Relaxed structures from a DFT study of the gas-phase oxygen transfer Ir(EtCp) + N2O → IrO(EtCp) + N2

They can include metastable forms and fragments. Learned potentials proposed many of the starting structures.

A free molecule (7 C, 9 H, 1 Ir and 1 O atoms, singlet), relaxed in ωB97X-D3(BJ):
18
pbc="F F F"
Ir -0.676 1.198 1.108
C -0.011 -2.369 0.45
H -0.346 -3.398 0.253
H 1.071 -2.408 0.654
H -0.517 -2.006 1.358
C -0.327 -1.465 -0.74
H -1.405 -1.502 -0.965
H 0.194 -1.83 -1.643
C 0.056 -0.025 -0.538
C -0.64 1.11 -1.066
H -1.556 1.07 -1.654
C 0.035 2.295 -0.647
H -0.278 3.318 -0.852
C 1.155 1.904 0.144
H 1.849 2.574 0.648
C 1.17 0.478 0.21
H 1.883 -0.122 0.773
O -1.66 1.18 2.506

The products' complex (7 C, 9 H, 1 Ir, 2 N and 1 O atoms, triplet), relaxed in ωB97X-D3(BJ):
20
pbc="F F F"
Ir 0.862 -1.106 -0.376
C -2.131 0.942 -1.221
H -1.656 1.89 -1.517
H -1.752 0.146 -1.881
H -3.213 1.048 -1.392
C -1.85 0.606 0.242
H -2.385 -0.314 0.525
H -2.238 1.407 0.896
C -0.389 0.416 0.562
C 0.128 -0.393 1.642
H -0.465 -1.018 2.308
C 1.543 -0.264 1.637
H 2.233 -0.781 2.303
C 1.907 0.67 0.611
H 2.922 0.982 0.366
C 0.722 1.13 -0.023
H 0.666 1.855 -0.834
N 2.296 -2.318 -1.011
N 3.113 -2.973 -1.341
O -0.314 -1.926 -1.496

The reactants' complex (7 C, 9 H, 1 Ir, 2 N and 1 O atoms, triplet), relaxed in ωB97X-D3(BJ):
20
pbc="F F F"
Ir 0.333 -0.901 -0.917
C -1.422 2.079 0.418
H -1.497 1.77 -0.636
H -2.222 1.57 0.977
H -1.615 3.161 0.475
C -0.042 1.748 0.983
H 0.018 2.062 2.04
H 0.732 2.319 0.446
C 0.32 0.289 0.911
C -0.565 -0.826 1.102
H -1.637 -0.771 1.279
C 0.194 -2.02 0.925
H -0.191 -3.038 0.971
C 1.573 -1.649 0.702
H 2.401 -2.339 0.547
C 1.648 -0.229 0.722
H 2.541 0.373 0.562
N 0.025 -1.123 -2.716
N -0.15 -1.478 -3.857
O -0.444 -0.996 -4.931
